Relaxed surfaces of Sr3Hf4N7 (P21/m)

Miller indices refer to the conventional cell with roughly a = 19.5 Å, b = 3.3 Å, c = 6.1 Å, beta = 100.2°. A slab's termination, or an adsorbate's site, needn't be the most stable one. Unless it was free, the lattice is the bulk crystal's, which may come from another functional.

A (30-1) slab with Hf2N4Sr2 beyond the crystal's formula (18 Hf, 32 N and 14 Sr atoms), relaxed in r2SCAN:
64
Lattice="3.3097 0 0 0 24.3589 0 0 0 27.4511" pbc="T T F"
Sr 0.827 15.804 7.24
N 2.482 14.135 7.987
Hf 0.827 12.575 8.134
N 2.482 11.271 8.234
Sr 2.482 18.293 9.749
Sr 2.482 0.798 9.834
Sr 2.482 7.701 9.755
N 0.827 2.897 10.056
N 0.827 15.973 10.123
N 0.827 20.295 10.094
N 0.827 5.856 10.241
Hf 2.482 10.968 10.218
N 0.827 12.692 10.181
Hf 2.482 14.631 10.161
Hf 2.482 4.285 10.257
Hf 2.482 21.699 10.339
N 0.827 23.261 10.348
N 0.827 9.595 10.471
N 2.482 4.521 12.303
N 2.482 14.718 12.319
Hf 0.827 6.025 12.392
N 2.482 21.818 12.392
Sr 0.827 2.385 12.535
Hf 0.827 16.268 12.457
Sr 0.827 19.7 12.53
Hf 0.827 23.375 12.521
N 2.482 7.636 12.557
Hf 0.827 9.274 12.556
Sr 0.827 12.726 12.63
N 2.482 17.716 12.574
N 2.482 0.467 12.726
N 2.482 10.718 12.761
N 0.827 6.06 14.69
N 0.827 16.312 14.725
Sr 2.482 4.053 14.821
Hf 2.482 7.504 14.895
N 0.827 9.142 14.894
Sr 2.482 14.394 14.916
Hf 2.482 17.762 14.93
Sr 2.482 21.437 14.921
N 0.827 23.422 14.877
Hf 2.482 0.511 14.995
N 0.827 2.06 15.132
Hf 2.482 10.753 15.059
N 0.827 12.257 15.148
N 0.827 19.32 15.059
N 2.482 7.183 16.98
N 2.482 17.876 17.103
Hf 0.827 19.438 17.112
Hf 0.827 5.81 17.234
N 2.482 10.922 17.21
Hf 0.827 12.493 17.194
N 2.482 0.805 17.328
Hf 0.827 2.147 17.29
N 2.482 4.086 17.27
N 2.482 13.882 17.395
N 2.482 20.842 17.357
Sr 0.827 15.98 17.617
Sr 0.827 9.077 17.696
Sr 0.827 22.844 17.702
N 0.827 5.507 19.217
Hf 2.482 4.203 19.317
N 0.827 2.643 19.464
Sr 2.482 0.974 20.211

A (30-1) slab (24 Hf, 42 N and 18 Sr atoms), relaxed in r2SCAN:
84
Lattice="3.3097 0 0 0 24.3589 0 0 0 27.8948" pbc="T T F"
Sr 0.827 2.877 7.597
Sr 0.827 9.978 7.621
N 2.482 5.059 7.772
Sr 0.827 20.194 7.772
N 2.482 12.18 7.89
N 2.482 22.262 7.91
Hf 0.827 6.455 7.999
N 2.482 8.052 7.999
N 2.482 0.907 8.05
Hf 0.827 23.72 8.108
Hf 0.827 13.484 8.244
N 2.482 15.12 8.33
N 2.482 18.109 8.265
Hf 0.827 16.71 8.389
N 0.827 6.6 10.062
Sr 2.482 4.526 10.231
Hf 2.482 8.164 10.177
N 0.827 23.888 10.16
Hf 2.482 1.114 10.254
Sr 2.482 11.526 10.334
N 0.827 2.564 10.368
N 0.827 9.607 10.368
N 0.827 13.51 10.397
N 0.827 16.663 10.429
Sr 2.482 21.844 10.387
Hf 2.482 18.459 10.544
N 0.827 19.827 10.508
Hf 2.482 14.96 10.581
N 2.482 1.197 12.524
N 2.482 8.305 12.458
Sr 0.827 6.22 12.606
Hf 0.827 9.704 12.627
Hf 0.827 2.668 12.669
N 2.482 18.551 12.7
Sr 0.827 23.557 12.736
N 2.482 4.22 12.816
Hf 0.827 13.108 12.841
N 2.482 11.41 12.87
N 2.482 14.567 12.907
Sr 0.827 16.559 12.924
Hf 0.827 20.06 12.921
N 2.482 21.547 12.99
N 0.827 2.812 14.905
Hf 2.482 4.299 14.974
Sr 2.482 7.8 14.97
N 0.827 9.792 14.987
N 0.827 12.949 15.025
Hf 2.482 11.251 15.054
N 0.827 20.139 15.079
Sr 2.482 0.802 15.159
N 0.827 5.808 15.195
Hf 2.482 21.691 15.225
Hf 2.482 14.655 15.268
Sr 2.482 18.139 15.289
N 0.827 16.054 15.437
N 0.827 23.162 15.371
Hf 0.827 9.399 17.314
N 2.482 4.532 17.386
Hf 0.827 5.9 17.35
Sr 0.827 2.515 17.508
N 2.482 7.696 17.466
N 2.482 10.849 17.497
N 2.482 14.752 17.527
N 2.482 21.795 17.527
Sr 0.827 12.833 17.561
Hf 0.827 23.245 17.641
N 2.482 0.47 17.734
Hf 0.827 16.194 17.718
Sr 0.827 19.833 17.664
N 2.482 17.759 17.833
Hf 2.482 7.649 19.506
N 0.827 6.25 19.63
N 0.827 9.239 19.565
Hf 2.482 10.875 19.651
Hf 2.482 0.639 19.786
N 0.827 23.452 19.844
N 0.827 16.307 19.896
Hf 2.482 17.904 19.896
N 0.827 2.097 19.985
N 0.827 12.179 20.005
Sr 2.482 4.165 20.123
N 0.827 19.3 20.123
Sr 2.482 14.381 20.274
Sr 2.482 21.481 20.298

A (30-1) slab with NSr beyond the crystal's formula (20 Hf, 36 N and 16 Sr atoms), relaxed in r2SCAN:
72
Lattice="3.3097 0 0 0 24.3589 0 0 0 27.7859" pbc="T T F"
Sr 0.827 22.929 7.303
Sr 0.827 16.269 7.788
N 2.482 21.257 7.946
N 2.482 18.304 7.959
Hf 0.827 19.718 8.124
Hf 0.827 12.817 8.402
N 2.482 14.34 8.364
N 2.482 11.477 8.46
Sr 2.482 0.904 9.824
Sr 2.482 7.82 9.881
N 0.827 3.02 10.083
N 0.827 20.028 10.152
Hf 2.482 21.65 10.184
N 0.827 23.118 10.171
Hf 2.482 4.384 10.287
N 0.827 5.975 10.326
Hf 2.482 11.08 10.413
Sr 2.482 17.993 10.445
N 0.827 12.804 10.474
Hf 2.482 14.64 10.554
N 0.827 15.986 10.59
N 0.827 9.702 10.661
N 2.482 4.577 12.344
N 2.482 21.781 12.392
Sr 0.827 2.404 12.486
Hf 0.827 6.07 12.467
Hf 0.827 23.279 12.476
N 2.482 0.456 12.612
N 2.482 7.675 12.696
Hf 0.827 9.311 12.74
N 2.482 14.712 12.744
Sr 0.827 19.751 12.732
N 2.482 10.726 13.009
Sr 0.827 12.715 12.951
Hf 0.827 16.241 12.967
N 2.482 17.718 13.041
N 0.827 23.419 14.744
Hf 2.482 0.537 14.819
Sr 2.482 4.063 14.835
N 0.827 6.052 14.777
N 0.827 2.066 15.042
Hf 2.482 7.467 15.046
N 0.827 9.104 15.089
Sr 2.482 21.387 15.054
N 0.827 16.322 15.174
Hf 2.482 10.708 15.318
Sr 2.482 14.374 15.3
Hf 2.482 17.858 15.31
N 0.827 12.201 15.441
N 0.827 19.356 15.394
N 2.482 7.076 17.125
N 2.482 0.792 17.196
Hf 0.827 2.139 17.232
N 2.482 3.975 17.312
Sr 0.827 23.144 17.341
Hf 0.827 5.699 17.373
N 2.482 10.803 17.46
Hf 0.827 12.394 17.498
N 2.482 18.019 17.615
Hf 0.827 19.487 17.602
N 2.482 21.109 17.633
N 2.482 13.758 17.703
Sr 0.827 8.958 17.905
Sr 0.827 15.874 17.962
N 0.827 5.302 19.326
N 0.827 2.438 19.422
Hf 2.482 3.961 19.384
Hf 2.482 21.42 19.662
N 0.827 19.88 19.84
N 0.827 22.833 19.827
Sr 2.482 0.509 19.998
Sr 2.482 18.208 20.483

A (30-1) slab with Hf2N5Sr3 beyond the crystal's formula (22 Hf, 40 N and 18 Sr atoms), relaxed in r2SCAN:
80
Lattice="3.3097 0 0 0 24.3589 0 0 0 27.8395" pbc="T T F"
Sr 0.827 13.336 7.036
Sr 0.827 6.588 7.561
N 2.482 8.746 7.747
N 2.482 11.715 7.841
Sr 0.827 23.94 7.772
N 2.482 1.665 7.921
Hf 0.827 10.12 7.949
N 2.482 4.654 8.035
Hf 0.827 3.106 8.103
N 2.482 21.988 8.348
Hf 0.827 20.45 8.393
N 2.482 19.126 8.478
Sr 2.482 15.489 9.9
N 0.827 10.421 9.986
Hf 2.482 12.012 10.039
N 0.827 3.293 10.156
Hf 2.482 4.879 10.234
Sr 2.482 8.281 10.202
N 0.827 13.484 10.217
N 0.827 6.333 10.329
Sr 2.482 1.258 10.393
Hf 2.482 18.721 10.421
N 0.827 20.446 10.474
Hf 2.482 22.251 10.534
N 0.827 23.606 10.571
N 0.827 17.359 10.711
N 2.482 12.149 12.312
Hf 0.827 13.583 12.433
N 2.482 4.986 12.498
Sr 0.827 10.052 12.501
Hf 0.827 6.462 12.635
Sr 0.827 2.975 12.723
N 2.482 15.258 12.694
N 2.482 22.298 12.738
N 2.482 8.025 12.751
Hf 0.827 16.912 12.795
Hf 0.827 23.81 12.931
N 2.482 0.955 12.993
Sr 0.827 20.297 12.969
N 2.482 18.315 13.092
N 0.827 13.625 14.747
N 0.827 6.626 14.847
Hf 2.482 8.129 14.909
Sr 2.482 11.643 14.871
Hf 2.482 15.028 15.045
Sr 2.482 4.605 15.116
N 0.827 9.642 15.101
N 0.827 16.682 15.146
N 0.827 23.915 15.088
Hf 2.482 1.118 15.205
N 0.827 2.594 15.342
Sr 2.482 21.887 15.339
Hf 2.482 18.356 15.406
N 0.827 19.791 15.528
N 2.482 14.58 17.128
N 2.482 8.334 17.269
Hf 0.827 9.689 17.305
Sr 0.827 6.323 17.446
N 2.482 11.494 17.365
Hf 0.827 13.219 17.419
N 2.482 1.248 17.51
Hf 0.827 2.702 17.606
N 2.482 18.456 17.622
Sr 0.827 23.659 17.637
N 2.482 4.287 17.684
Hf 0.827 19.928 17.801
Sr 0.827 16.45 17.939
N 2.482 21.518 17.853
Hf 2.482 11.489 19.446
N 0.827 12.814 19.361
N 0.827 9.951 19.491
Hf 2.482 4.474 19.737
N 0.827 2.927 19.805
N 0.827 5.916 19.918
Hf 2.482 21.819 19.89
N 0.827 20.224 19.998
Sr 2.482 7.999 20.068
N 0.827 23.194 20.093
Sr 2.482 0.993 20.278
Sr 2.482 18.603 20.804

A (30-1) slab with Sr2 beyond the crystal's formula (24 Hf, 42 N and 20 Sr atoms), relaxed in r2SCAN:
86
Lattice="3.3097 0 0 0 24.3589 0 0 0 32.3782" pbc="T T F"
Sr 2.482 9.209 7.342
Sr 0.827 6.509 9.764
N 2.482 8.96 9.787
Sr 0.827 13.813 9.782
Sr 0.827 23.96 10.027
N 2.482 15.976 10.127
N 2.482 1.644 10.18
Hf 0.827 10.374 10.234
N 2.482 4.636 10.29
N 2.482 11.895 10.272
Hf 0.827 3.093 10.365
Hf 0.827 17.284 10.489
N 2.482 21.895 10.536
N 2.482 18.912 10.581
Hf 0.827 20.498 10.652
N 0.827 10.398 12.287
N 0.827 3.295 12.415
Sr 2.482 8.302 12.384
Hf 2.482 11.991 12.45
Hf 2.482 4.877 12.491
N 0.827 6.345 12.56
N 0.827 13.41 12.633
Sr 2.482 15.318 12.568
N 0.827 17.299 12.642
Sr 2.482 1.256 12.66
N 0.827 20.447 12.691
Hf 2.482 18.745 12.837
Hf 2.482 22.244 12.814
N 0.827 23.606 12.786
N 2.482 4.986 14.744
N 2.482 12.1 14.703
Sr 0.827 10.004 14.821
Hf 0.827 6.463 14.873
Hf 0.827 13.506 14.879
Sr 0.827 2.981 14.994
N 2.482 8.013 15.004
N 2.482 22.338 14.973
N 2.482 15.203 15.112
Hf 0.827 16.893 15.08
N 2.482 18.356 15.146
Sr 0.827 20.348 15.182
Hf 0.827 23.846 15.2
N 2.482 0.971 15.268
N 0.827 6.61 17.11
Hf 2.482 8.094 17.178
Sr 2.482 11.591 17.196
N 0.827 13.584 17.232
Hf 2.482 15.046 17.298
N 0.827 16.737 17.266
Sr 2.482 4.599 17.385
N 0.827 9.602 17.405
N 0.827 23.926 17.374
Hf 2.482 1.118 17.505
Hf 2.482 18.434 17.499
N 0.827 2.594 17.634
Sr 2.482 21.936 17.558
N 0.827 19.84 17.675
Hf 0.827 13.194 19.541
N 2.482 8.333 19.593
Hf 0.827 9.695 19.564
Sr 0.827 6.324 19.718
N 2.482 11.492 19.688
N 2.482 14.641 19.736
N 2.482 18.53 19.746
N 2.482 1.236 19.818
Sr 0.827 16.621 19.81
Hf 0.827 2.704 19.888
Hf 0.827 19.949 19.929
N 2.482 4.286 19.963
Sr 0.827 23.638 19.995
N 2.482 21.542 20.091
Hf 2.482 11.442 21.726
N 0.827 10.044 21.843
N 0.827 13.028 21.797
Hf 2.482 14.656 21.89
Hf 2.482 4.488 22.014
N 0.827 2.945 22.089
N 0.827 20.044 22.106
Hf 2.482 21.565 22.144
N 0.827 5.937 22.198
N 0.827 15.964 22.251
Sr 2.482 7.979 22.351
Sr 2.482 1.072 22.615
Sr 2.482 18.126 22.596
N 0.827 22.98 22.591
Sr 0.827 22.731 25.036

A (30-1) slab with Hf4N5Sr3 beyond the crystal's formula (24 Hf, 40 N and 18 Sr atoms), relaxed in r2SCAN:
82
Lattice="3.3097 0 0 0 24.3589 0 0 0 27.8948" pbc="T T F"
Sr 0.827 2.515 7.517
Sr 0.827 10.22 7.567
N 2.482 8.06 7.845
Sr 0.827 20.105 7.843
N 2.482 12.209 7.888
N 2.482 0.76 7.998
Hf 0.827 6.798 7.96
N 2.482 22.147 7.971
Hf 0.827 23.562 8.145
Hf 0.827 13.561 8.301
N 2.482 15.138 8.391
N 2.482 18.11 8.357
Hf 0.827 16.705 8.473
N 0.827 6.667 9.947
Sr 2.482 4.488 10.094
N 0.827 23.821 10.184
Hf 2.482 1.04 10.263
N 0.827 2.515 10.25
Hf 2.482 8.269 10.266
N 0.827 9.648 10.299
Sr 2.482 11.572 10.343
N 0.827 13.524 10.446
N 0.827 16.661 10.513
Sr 2.482 21.79 10.474
Hf 2.482 18.442 10.64
N 0.827 19.803 10.614
Hf 2.482 14.974 10.664
N 2.482 8.314 12.392
N 2.482 1.184 12.467
Sr 0.827 6.207 12.524
Hf 0.827 2.671 12.593
N 2.482 4.219 12.686
Hf 0.827 9.78 12.673
Hf 0.827 13.105 12.832
N 2.482 18.544 12.801
Sr 0.827 23.534 12.779
N 2.482 11.417 12.866
N 2.482 14.585 12.965
Sr 0.827 16.559 13.009
Hf 0.827 20.046 13.014
N 2.482 21.535 13.08
N 0.827 2.824 14.815
Hf 2.482 4.313 14.881
Sr 2.482 7.8 14.886
N 0.827 9.774 14.929
N 0.827 12.942 15.029
Sr 2.482 0.825 15.116
N 0.827 5.815 15.094
Hf 2.482 11.254 15.063
Hf 2.482 14.579 15.221
N 0.827 20.14 15.209
Hf 2.482 21.688 15.302
Sr 2.482 18.152 15.371
N 0.827 23.175 15.428
N 0.827 16.045 15.503
Hf 0.827 9.385 17.231
N 2.482 4.556 17.281
Hf 0.827 5.917 17.255
Sr 0.827 2.569 17.421
N 2.482 7.698 17.382
N 2.482 10.835 17.449
Sr 0.827 12.787 17.552
N 2.482 14.711 17.595
Hf 0.827 16.09 17.629
N 2.482 21.844 17.645
Hf 0.827 23.318 17.632
N 2.482 0.538 17.711
Sr 0.827 19.871 17.8
N 2.482 17.692 17.948
Hf 2.482 7.654 19.422
N 0.827 6.249 19.537
N 0.827 9.221 19.504
Hf 2.482 10.798 19.594
Hf 2.482 0.797 19.75
N 0.827 2.212 19.924
Hf 2.482 17.561 19.935
N 0.827 23.598 19.897
N 0.827 12.15 20.007
N 0.827 16.299 20.05
Sr 2.482 4.254 20.052
Sr 2.482 14.139 20.328
Sr 2.482 21.844 20.378
